Relaxed point defects in In2AlN3 (I-4m2)

Each is one defect in a periodic cell, named by the atoms that it adds and removes. Nearby atoms may have rearranged, and its site needn't be the most stable one. Unless it was free, the lattice is the bulk crystal's, which may come from another functional.

In in place of one N atom (Al9In19N26, charge +2), loosely relaxed in r2SCAN+rVV10:
54
Lattice="10.0855 0 0 0 10.0855 0 5.0427 5.0427 7.2104" pbc="T T T"
Al 6.701 3.46 -0.001
Al 10.081 6.732 0.022
Al 3.306 3.352 0.084
Al 3.292 6.748 0.101
Al 6.746 6.742 0.072
Al 3.312 10.104 0.064
N 8.381 9.826 0.73
N 8.398 3.568 0.824
N 1.644 10.026 0.949
N 1.638 3.405 0.988
N 5.038 3.38 0.957
N 1.62 6.716 1.043
N 5.025 6.709 0.961
N 8.423 6.718 1.008
N 5.037 10.055 0.95
In 8.235 1.639 1.392
In 1.646 1.655 2.169
In 5.106 1.67 2.271
In 5.026 5.055 2.329
In 5.021 8.381 2.313
In 8.403 8.4 2.334
In 1.657 5.042 2.37
In 8.404 5.061 2.357
In 1.649 8.41 2.353
N 3.343 11.764 3.52
N 7.04 11.769 3.494
N 3.349 5.046 3.649
N 6.71 5.051 3.638
N 3.343 8.402 3.636
N 6.709 8.403 3.624
In 9.37 11.716 3.616
N 10.063 5.009 3.716
N 10.054 8.504 3.717
In 13.454 6.724 4.949
In 6.736 10.09 4.899
In 13.465 10.108 4.893
In 6.761 13.435 4.908
In 13.457 13.413 4.901
In 6.71 6.727 4.961
In 10.064 6.733 4.998
In 10.082 9.896 5.342
In 10.061 13.576 5.256
N 5.07 10.152 6.207
N 5.077 13.388 6.194
N 5.03 6.743 6.33
N 8.38 6.742 6.328
N 11.858 10.148 6.312
N 11.824 13.394 6.283
N 11.787 6.742 6.351
N 8.29 10.084 6.39
N 8.308 13.48 6.398
Al 5.078 15.043 7.14
Al 5.069 8.503 7.165
Al 11.714 15.031 7.164

In in place of one N atom (Al9In19N26, charge +4), relaxed in r2SCAN+rVV10:
54
Lattice="10.0855 0 0 0 10.0855 0 5.0427 5.0427 7.2104" pbc="T T T"
Al 3.338 0.024 0.029
Al 6.741 0.025 0.025
Al 10.081 0.025 0.003
Al 3.299 3.371 0.033
Al 6.781 3.368 0.029
In 5.041 5.769 0.433
N 1.659 3.412 0.948
N 8.416 3.415 0.95
N 5.038 10.01 0.937
N 1.667 10.076 0.945
N 8.408 10.076 0.946
N 5.038 3.515 0.985
N 1.55 6.731 1.023
N 8.525 6.734 1.025
In 5.044 1.624 2.242
In 1.667 1.702 2.234
In 8.422 1.704 2.232
In 1.639 5.04 2.322
In 8.465 5.043 2.323
In 5.044 8.346 2.287
In 1.659 8.433 2.303
In 8.426 8.435 2.306
In 5.063 4.755 2.841
N 3.357 8.363 3.582
N 6.725 8.373 3.584
N 10.084 8.368 3.627
N 3.356 11.799 3.557
N 6.726 11.814 3.558
N 10.083 11.823 3.565
N 3.252 5.095 3.705
N 6.861 5.104 3.721
N 10.094 5.062 3.67
In 10.09 10.106 4.74
In 3.429 10.077 4.81
In 6.664 10.089 4.805
In 10.092 13.446 4.922
In 13.444 13.449 4.91
In 6.753 13.457 4.919
In 10.099 6.723 4.977
In 6.757 6.786 5.018
In 13.439 6.772 5.016
N 5.053 10.135 6.223
N 5.055 13.464 6.24
N 5.055 6.763 6.293
N 8.444 6.768 6.339
N 11.758 6.767 6.335
N 8.439 10.188 6.296
N 11.747 10.184 6.28
N 8.421 13.467 6.288
N 11.777 13.475 6.27
Al 7.845 11.877 6.966
Al 12.302 11.881 6.98
Al 15.124 8.45 7.209
Al 15.123 11.796 7.205

In in place of one N atom (Al9In19N26, charge -2), relaxed in r2SCAN+rVV10:
54
Lattice="10.0855 0 0 0 10.0855 0 5.0427 5.0427 7.2104" pbc="T T T"
Al 6.738 3.38 0.003
Al 3.327 6.735 0.043
Al 6.728 6.738 0.034
N 1.682 3.414 0.83
N 8.394 3.427 0.843
N 1.688 10.008 0.823
N 5.04 3.361 0.917
N 8.385 10.02 0.853
N 5.037 10.061 0.911
N 1.643 6.728 0.981
N 5.027 6.72 0.968
N 8.407 6.732 0.981
In 1.943 1.671 2.01
In 8.241 1.699 2.044
In 5.084 1.666 2.242
In 1.644 5.005 2.292
In 5.043 5.028 2.293
In 8.437 5.016 2.298
In 1.632 8.447 2.309
In 5.037 8.408 2.301
In 8.43 8.442 2.31
N 3.347 5.048 3.594
N 6.727 5.039 3.601
N 10.085 5.062 3.633
N 10.07 8.289 3.646
N 3.343 8.427 3.604
N 6.721 8.42 3.612
In 10.155 11.676 3.593
N 3.474 11.786 3.563
N 6.687 11.766 3.571
In 6.738 6.721 4.911
In 13.441 6.731 4.906
In 6.762 10.122 4.913
In 13.404 10.136 4.9
In 6.747 13.414 4.903
In 13.412 13.426 4.897
In 10.096 6.67 4.958
In 10.094 9.821 5.197
In 10.064 13.587 5.15
N 5.045 6.742 6.237
N 5.039 10.127 6.224
N 5.035 13.448 6.224
N 8.404 6.727 6.288
N 11.785 6.73 6.293
N 11.826 13.464 6.343
N 8.351 10.085 6.376
N 11.838 10.083 6.383
N 8.337 13.458 6.354
Al 5.032 5.041 7.172
Al 5.033 8.442 7.162
Al 8.389 8.421 7.208
Al 15.112 11.786 7.208
Al 8.388 15.112 7.199
Al 11.775 15.115 7.204

In in place of one N atom (Al9In19N26, charge +3, atomic moments summing to 0.7 μB), loosely relaxed in r2SCAN+rVV10:
54
Lattice="10.0855 0 0 0 10.0855 0 5.0427 5.0427 7.2104" pbc="T T T"
Al 6.685 3.509 0.01
Al 10.085 6.73 0.025
Al 3.321 3.364 0.075
Al 3.315 6.741 0.079
Al 6.736 6.734 0.064
Al 3.316 10.096 0.066
N 8.399 9.813 0.781
N 8.404 3.592 0.863
N 1.649 3.409 1.003
N 5.036 3.397 0.962
N 1.644 6.71 1.016
N 5.027 6.707 0.958
N 8.415 6.714 0.995
N 1.647 10.03 0.98
N 5.036 10.034 0.95
In 8.14 1.65 1.277
In 1.688 1.664 2.2
In 5.084 1.667 2.248
In 5.025 5.067 2.341
In 1.672 8.382 2.347
In 5.022 8.364 2.324
In 1.68 5.063 2.368
In 8.398 5.095 2.381
In 8.398 8.364 2.354
N 3.36 11.763 3.537
N 6.998 11.773 3.475
N 3.347 8.394 3.648
N 6.706 8.392 3.635
In 9.207 11.751 3.607
N 3.353 5.05 3.666
N 10.081 5.045 3.703
N 6.705 5.065 3.653
N 10.073 8.432 3.693
In 6.713 10.08 4.893
In 13.481 10.101 4.896
In 6.729 13.447 4.904
In 13.473 13.415 4.906
In 6.706 6.73 4.988
In 10.083 6.727 5.036
In 13.466 6.724 4.965
In 10.106 9.856 5.24
In 10.08 13.639 5.208
N 5.072 10.148 6.22
N 5.077 13.394 6.213
N 8.387 6.74 6.345
N 8.327 10.098 6.324
N 11.84 10.158 6.276
N 11.815 13.375 6.258
N 8.328 13.466 6.349
N 5.025 6.744 6.367
N 11.814 6.74 6.414
Al 5.077 8.51 7.185
Al 5.085 15.04 7.165
Al 11.715 14.977 7.183

In in place of one N atom (Al9In19N26, charge +1, atomic moments summing to 0.7 μB), loosely relaxed in r2SCAN+rVV10:
54
Lattice="10.0855 0 0 0 10.0855 0 5.0427 5.0427 7.2104" pbc="T T T"
Al 10.084 6.736 0.014
Al 3.312 3.36 0.094
Al 3.32 6.741 0.083
Al 6.73 6.736 0.054
Al 3.315 10.097 0.079
N 8.374 9.835 0.738
N 8.383 3.578 0.796
N 1.634 3.406 0.978
N 5.034 3.376 0.983
N 1.638 6.717 1.012
N 5.032 6.714 0.981
N 8.415 6.72 0.989
N 1.641 10.028 0.96
N 5.034 10.057 0.974
In 8.216 1.657 1.41
In 1.611 1.668 2.177
In 5.083 1.671 2.296
In 5.037 5.056 2.34
In 1.665 8.393 2.347
In 5.042 8.381 2.331
In 8.433 8.401 2.339
In 1.661 5.053 2.356
In 8.426 5.059 2.351
N 3.311 11.768 3.532
N 6.973 11.78 3.505
N 6.727 5.062 3.641
N 3.356 8.404 3.644
N 6.732 8.408 3.634
In 9.358 11.722 3.621
N 3.351 5.049 3.651
N 10.084 5.065 3.695
N 10.09 8.363 3.694
In 6.766 10.1 4.912
In 13.446 10.111 4.907
In 6.778 13.444 4.916
In 13.446 13.418 4.912
In 6.725 6.733 4.969
In 10.069 6.706 5.023
In 13.445 6.725 4.959
In 10.064 9.869 5.22
In 10.069 13.581 5.178
N 5.071 10.155 6.199
N 5.078 13.4 6.194
N 5.033 6.744 6.326
N 11.811 10.141 6.293
N 11.804 13.402 6.283
N 8.383 6.738 6.352
N 11.788 6.737 6.377
N 8.321 10.069 6.409
N 8.333 13.487 6.4
Al 5.065 8.507 7.163
Al 11.719 8.515 7.205
Al 5.072 15.049 7.152
Al 11.705 15.025 7.18

In in place of one N atom (Al9In19N26, charge -1, atomic moments summing to 0.7 μB), relaxed in r2SCAN+rVV10:
54
Lattice="10.0855 0 0 0 10.0855 0 5.0427 5.0427 7.2104" pbc="T T T"
Al 3.342 3.389 0.001
Al 6.729 3.381 0.006
Al 3.33 6.741 0.043
Al 6.735 6.732 0.038
N 1.67 3.443 0.827
N 1.685 10.004 0.849
N 8.391 9.992 0.845
N 5.033 3.362 0.93
N 8.392 3.431 0.86
N 5.037 10.061 0.924
N 1.645 6.728 0.977
N 5.03 6.721 0.962
N 8.415 6.726 0.98
In 1.926 1.705 1.962
In 8.236 1.67 1.989
In 5.073 1.667 2.255
In 1.633 5.021 2.301
In 5.033 5.037 2.295
In 8.422 5.031 2.304
In 1.65 8.422 2.312
In 5.048 8.401 2.303
In 8.441 8.429 2.315
N 3.41 11.768 3.549
N 3.337 5.041 3.597
N 10.067 5.035 3.645
N 6.717 5.058 3.603
N 3.353 8.415 3.607
N 6.732 8.433 3.612
In 10.137 11.662 3.588
N 6.726 11.792 3.556
N 10.088 8.293 3.654
In 6.735 6.739 4.918
In 13.44 6.721 4.914
In 6.766 10.133 4.906
In 13.416 10.113 4.902
In 6.749 13.442 4.901
In 13.42 13.423 4.896
In 10.09 6.661 4.966
In 10.072 9.81 5.21
In 10.111 13.58 5.167
N 5.045 6.744 6.248
N 5.044 10.135 6.211
N 5.046 13.444 6.213
N 8.398 6.733 6.301
N 11.783 6.728 6.301
N 8.355 13.46 6.331
N 8.342 10.096 6.378
N 11.835 10.082 6.363
N 11.849 13.459 6.353
Al 5.035 5.032 7.166
Al 5.026 8.453 7.154
Al 15.116 11.787 7.205
Al 8.393 15.112 7.203
Al 11.773 15.112 7.209
